Relaxed structures from a DFT study of Ga2O3 (C2/m); β-gallia-type structure, axes b < c < a, β = 104°, in tension along [010]

They can include metastable forms, forms that only their symmetry keeps from distorting, and reference structures, such as a clean host or a free molecule. Many lattices were held, and may come from another functional.

The crystal (Ga2O3), relaxed in r2SCAN with its tensile strain held at 1% and its other strains free:
{"group": "C2/m", "cell": {"a": 12.211, "b": 3.075, "c": 5.819, "beta": 103.89}, "sites": [["Ga", "4i", 0.0904, 0, 0.295], ["Ga", "4i", 0.1587, 0.5, 0.8139], ["O", "4i", 0.0043, 0.5, 0.2442], ["O", "4i", 0.1642, 0, 0.6099], ["O", "4i", 0.1732, 0, 0.0631]]}

The crystal (Ga2O3), relaxed in r2SCAN with its tensile strain held at 2.5% and its other strains free:
{"group": "C2/m", "cell": {"a": 12.114, "b": 3.121, "c": 5.822, "beta": 104.05}, "sites": [["Ga", "4i", 0.09, 0, 0.7951], ["Ga", "4i", 0.1588, 0.5, 0.3131], ["O", "4i", 0.0051, 0.5, 0.7447], ["O", "4i", 0.1636, 0, 0.1109], ["O", "4i", 0.173, 0, 0.5629]]}

The crystal (Ga2O3), relaxed in r2SCAN with its tensile strain held at 5% and its other strains free:
{"group": "C2/m", "cell": {"a": 11.95, "b": 3.197, "c": 5.828, "beta": 104.32}, "sites": [["Ga", "4i", 0.0895, 0, 0.7955], ["Ga", "4i", 0.1589, 0.5, 0.3115], ["O", "4i", 0.0064, 0.5, 0.7455], ["O", "4i", 0.1626, 0, 0.1125], ["O", "4i", 0.1727, 0, 0.563]]}

The crystal (Ga2O3), relaxed in r2SCAN with its tensile strain held at 7.5% and its other strains free:
{"group": "C2/m", "cell": {"a": 11.792, "b": 3.273, "c": 5.832, "beta": 104.55}, "sites": [["Ga", "4i", 0.0881, 0, 0.7954], ["Ga", "4i", 0.1591, 0.5, 0.3092], ["O", "4i", 0.0073, 0.5, 0.746], ["O", "4i", 0.161, 0, 0.1133], ["O", "4i", 0.1724, 0, 0.5637]]}

The crystal (Ga2O3), relaxed in r2SCAN with its tensile strain held at 10% and its other strains free:
{"group": "C2/m", "cell": {"a": 11.633, "b": 3.349, "c": 5.845, "beta": 104.83}, "sites": [["Ga", "4i", 0.087, 0, 0.295], ["Ga", "4i", 0.159, 0.5, 0.806], ["O", "4i", 0.0084, 0.5, 0.2465], ["O", "4i", 0.1589, 0, 0.614], ["O", "4i", 0.1721, 0, 0.0647]]}

The crystal (Ga2O3), relaxed in r2SCAN with its tensile strain held at 12.5% and its other strains free:
{"group": "C2/m", "cell": {"a": 11.484, "b": 3.426, "c": 5.853, "beta": 105.1}, "sites": [["Ga", "4i", 0.0854, 0, 0.7952], ["Ga", "4i", 0.1588, 0.5, 0.3029], ["O", "4i", 0.0095, 0.5, 0.7471], ["O", "4i", 0.1566, 0, 0.1149], ["O", "4i", 0.1719, 0, 0.5669]]}

The crystal (Ga2O3), relaxed in r2SCAN with its tensile strain held at 15% and its other strains free:
{"group": "C2/m", "cell": {"a": 11.338, "b": 3.502, "c": 5.86, "beta": 105.27}, "sites": [["Ga", "4i", 0.0828, 0, 0.7947], ["Ga", "4i", 0.1589, 0.5, 0.2986], ["O", "4i", 0.0102, 0.5, 0.7473], ["O", "4i", 0.1534, 0, 0.1151], ["O", "4i", 0.1716, 0, 0.5695]]}

The crystal (Ga2O3), relaxed in r2SCAN with its tensile strain held at 20% and its other strains free:
{"group": "C2/m", "cell": {"a": 10.971, "b": 3.654, "c": 5.876, "beta": 104.84}, "sites": [["Ga", "4i", 0.0703, 0, 0.7947], ["Ga", "4i", 0.161, 0.5, 0.2878], ["O", "4i", 0.01, 0.5, 0.7481], ["O", "4i", 0.1429, 0, 0.1167], ["O", "4i", 0.169, 0, 0.5798]]}

The crystal (Ga2O3), relaxed in r2SCAN with its tensile strain held at 18.75% and its other strains free:
{"group": "C2/m", "cell": {"a": 11.086, "b": 3.616, "c": 5.875, "beta": 105.26}, "sites": [["Ga", "4i", 0.0753, 0, 0.794], ["Ga", "4i", 0.1601, 0.5, 0.2897], ["O", "4i", 0.0102, 0.5, 0.7483], ["O", "4i", 0.147, 0, 0.1154], ["O", "4i", 0.17, 0, 0.576]]}

The crystal (Ga2O3), relaxed in r2SCAN with its tensile strain held at 17.5% and its other strains free:
{"group": "C2/m", "cell": {"a": 11.173, "b": 3.578, "c": 5.87, "beta": 105.28}, "sites": [["Ga", "4i", 0.0777, 0, 0.7939], ["Ga", "4i", 0.1599, 0.5, 0.2923], ["O", "4i", 0.0099, 0.5, 0.748], ["O", "4i", 0.1493, 0, 0.115], ["O", "4i", 0.1705, 0, 0.5737]]}

The crystal (Ga2O3), relaxed in PBEsol with its tensile strain held at 1% and its other strains free:
{"group": "C2/m", "cell": {"a": 12.225, "b": 3.082, "c": 5.817, "beta": 103.8}, "sites": [["Ga", "4i", 0.0903, 0, 0.2954], ["Ga", "4i", 0.1589, 0.5, 0.8139], ["O", "4i", 0.0043, 0.5, 0.2444], ["O", "4i", 0.1651, 0, 0.6102], ["O", "4i", 0.1731, 0, 0.0623]]}

The crystal (Ga2O3), relaxed in PBEsol with its tensile strain held at 2.5% and its other strains free:
{"group": "C2/m", "cell": {"a": 12.124, "b": 3.128, "c": 5.82, "beta": 103.97}, "sites": [["Ga", "4i", 0.0901, 0, 0.7957], ["Ga", "4i", 0.1589, 0.5, 0.3131], ["O", "4i", 0.0051, 0.5, 0.745], ["O", "4i", 0.1646, 0, 0.1114], ["O", "4i", 0.1728, 0, 0.562]]}

The crystal (Ga2O3), relaxed in PBEsol with its tensile strain held at 5% and its other strains free:
{"group": "C2/m", "cell": {"a": 11.962, "b": 3.204, "c": 5.827, "beta": 104.25}, "sites": [["Ga", "4i", 0.0895, 0, 0.7959], ["Ga", "4i", 0.1588, 0.5, 0.3117], ["O", "4i", 0.0065, 0.5, 0.7456], ["O", "4i", 0.1633, 0, 0.1131], ["O", "4i", 0.1725, 0, 0.562]]}

The crystal (Ga2O3), relaxed in PBEsol with its tensile strain held at 7.5% and its other strains free:
{"group": "C2/m", "cell": {"a": 11.796, "b": 3.28, "c": 5.834, "beta": 104.51}, "sites": [["Ga", "4i", 0.0887, 0, 0.2963], ["Ga", "4i", 0.1587, 0.5, 0.8098], ["O", "4i", 0.0078, 0.5, 0.2463], ["O", "4i", 0.1619, 0, 0.6144], ["O", "4i", 0.1722, 0, 0.0623]]}

The crystal (Ga2O3), relaxed in PBEsol with its tensile strain held at 10% and its other strains free:
{"group": "C2/m", "cell": {"a": 11.639, "b": 3.357, "c": 5.841, "beta": 104.7}, "sites": [["Ga", "4i", 0.0873, 0, 0.2963], ["Ga", "4i", 0.1587, 0.5, 0.8072], ["O", "4i", 0.0088, 0.5, 0.2466], ["O", "4i", 0.1598, 0, 0.6153], ["O", "4i", 0.1719, 0, 0.0632]]}

The crystal (Ga2O3), relaxed in PBEsol with its tensile strain held at 12.5% and its other strains free:
{"group": "C2/m", "cell": {"a": 11.493, "b": 3.433, "c": 5.846, "beta": 104.91}, "sites": [["Ga", "4i", 0.0852, 0, 0.796], ["Ga", "4i", 0.1587, 0.5, 0.3042], ["O", "4i", 0.0097, 0.5, 0.7469], ["O", "4i", 0.157, 0, 0.1159], ["O", "4i", 0.1715, 0, 0.5653]]}

The crystal (Ga2O3), relaxed in PBEsol with its tensile strain held at 15% and its other strains free:
{"group": "C2/m", "cell": {"a": 11.344, "b": 3.509, "c": 5.85, "beta": 105.05}, "sites": [["Ga", "4i", 0.082, 0, 0.7953], ["Ga", "4i", 0.159, 0.5, 0.3], ["O", "4i", 0.0101, 0.5, 0.7472], ["O", "4i", 0.1534, 0, 0.1161], ["O", "4i", 0.1711, 0, 0.5683]]}

The crystal (Ga2O3), relaxed in PBEsol with its tensile strain held at 17.5% and its other strains free:
{"group": "C2/m", "cell": {"a": 11.167, "b": 3.586, "c": 5.856, "beta": 104.79}, "sites": [["Ga", "4i", 0.0772, 0, 0.2962], ["Ga", "4i", 0.1596, 0.5, 0.7964], ["O", "4i", 0.0106, 0.5, 0.2473], ["O", "4i", 0.1482, 0, 0.6176], ["O", "4i", 0.1703, 0, 0.0728]]}

The crystal (Ga2O3), relaxed in PBEsol with its tensile strain held at 20% and its other strains free:
{"group": "C2/m", "cell": {"a": 10.952, "b": 3.662, "c": 5.855, "beta": 103.71}, "sites": [["Ga", "4i", 0.0685, 0, 0.7987], ["Ga", "4i", 0.1601, 0.5, 0.2967], ["O", "4i", 0.0114, 0.5, 0.7452], ["O", "4i", 0.1389, 0, 0.1217], ["O", "4i", 0.1696, 0, 0.5806]]}

The crystal (Ga2O3), relaxed in PBEsol with its tensile strain held at 16.1% and its other strains free:
{"group": "C2/m", "cell": {"a": 11.263, "b": 3.543, "c": 5.856, "beta": 104.96}, "sites": [["Ga", "4i", 0.0803, 0, 0.2959], ["Ga", "4i", 0.1592, 0.5, 0.7986], ["O", "4i", 0.0105, 0.5, 0.2473], ["O", "4i", 0.1514, 0, 0.6169], ["O", "4i", 0.1708, 0, 0.0699]]}

The crystal (Ga2O3), relaxed in RPBE with its tensile strain held at 1% and its other strains free:
{"group": "C2/m", "cell": {"a": 12.532, "b": 3.142, "c": 5.935, "beta": 103.77}, "sites": [["Ga", "4i", 0.0894, 0, 0.7949], ["Ga", "4i", 0.1584, 0.5, 0.3137], ["O", "4i", 0.0047, 0.5, 0.7432], ["O", "4i", 0.1621, 0, 0.1099], ["O", "4i", 0.1739, 0, 0.5655]]}

The crystal (Ga2O3), relaxed in RPBE with its tensile strain held at 2.5% and its other strains free:
{"group": "C2/m", "cell": {"a": 12.425, "b": 3.189, "c": 5.942, "beta": 103.94}, "sites": [["Ga", "4i", 0.0891, 0, 0.795], ["Ga", "4i", 0.1585, 0.5, 0.3125], ["O", "4i", 0.0052, 0.5, 0.7434], ["O", "4i", 0.1615, 0, 0.1106], ["O", "4i", 0.1739, 0, 0.5657]]}

The crystal (Ga2O3), relaxed in RPBE with its tensile strain held at 5% and its other strains free:
{"group": "C2/m", "cell": {"a": 12.249, "b": 3.266, "c": 5.955, "beta": 104.2}, "sites": [["Ga", "4i", 0.0884, 0, 0.7951], ["Ga", "4i", 0.1587, 0.5, 0.3098], ["O", "4i", 0.0061, 0.5, 0.7438], ["O", "4i", 0.1601, 0, 0.1115], ["O", "4i", 0.1739, 0, 0.5667]]}

The crystal (Ga2O3), relaxed in RPBE with its tensile strain held at 7.5% and its other strains free:
{"group": "C2/m", "cell": {"a": 12.079, "b": 3.344, "c": 5.97, "beta": 104.47}, "sites": [["Ga", "4i", 0.0874, 0, 0.7949], ["Ga", "4i", 0.1588, 0.5, 0.3065], ["O", "4i", 0.0069, 0.5, 0.7442], ["O", "4i", 0.1585, 0, 0.112], ["O", "4i", 0.174, 0, 0.5683]]}

The crystal (Ga2O3), relaxed in RPBE with its tensile strain held at 10% and its other strains free:
{"group": "C2/m", "cell": {"a": 11.919, "b": 3.422, "c": 5.988, "beta": 104.68}, "sites": [["Ga", "4i", 0.0862, 0, 0.795], ["Ga", "4i", 0.1587, 0.5, 0.3026], ["O", "4i", 0.0075, 0.5, 0.7445], ["O", "4i", 0.1565, 0, 0.1123], ["O", "4i", 0.1739, 0, 0.5705]]}

The crystal (Ga2O3), relaxed in RPBE with its tensile strain held at 12.5% and its other strains free:
{"group": "C2/m", "cell": {"a": 11.764, "b": 3.5, "c": 6.01, "beta": 104.85}, "sites": [["Ga", "4i", 0.0845, 0, 0.795], ["Ga", "4i", 0.1588, 0.5, 0.2978], ["O", "4i", 0.008, 0.5, 0.7448], ["O", "4i", 0.1539, 0, 0.1122], ["O", "4i", 0.1738, 0, 0.5735]]}

The crystal (Ga2O3), relaxed in RPBE with its tensile strain held at 17.5% and its other strains free:
{"group": "C2/m", "cell": {"a": 11.443, "b": 3.655, "c": 6.071, "beta": 104.85}, "sites": [["Ga", "4i", 0.0772, 0, 0.7949], ["Ga", "4i", 0.16, 0.5, 0.2829], ["O", "4i", 0.0074, 0.5, 0.7455], ["O", "4i", 0.1463, 0, 0.1111], ["O", "4i", 0.1735, 0, 0.585]]}

The crystal (Ga2O3), relaxed in RPBE with its tensile strain held at 20% and its other strains free:
{"group": "C2/m", "cell": {"a": 11.265, "b": 3.733, "c": 6.121, "beta": 104.49}, "sites": [["Ga", "4i", 0.07, 0, 0.7954], ["Ga", "4i", 0.1616, 0.5, 0.2722], ["O", "4i", 0.0059, 0.5, 0.7458], ["O", "4i", 0.1404, 0, 0.1107], ["O", "4i", 0.1726, 0, 0.5953]]}

The crystal (Ga2O3), relaxed in RPBE with its tensile strain held at 15% and its other strains free:
{"group": "C2/m", "cell": {"a": 11.606, "b": 3.577, "c": 6.038, "beta": 104.94}, "sites": [["Ga", "4i", 0.0812, 0, 0.7947], ["Ga", "4i", 0.1593, 0.5, 0.2907], ["O", "4i", 0.0078, 0.5, 0.7451], ["O", "4i", 0.1504, 0, 0.1116], ["O", "4i", 0.1739, 0, 0.5788]]}
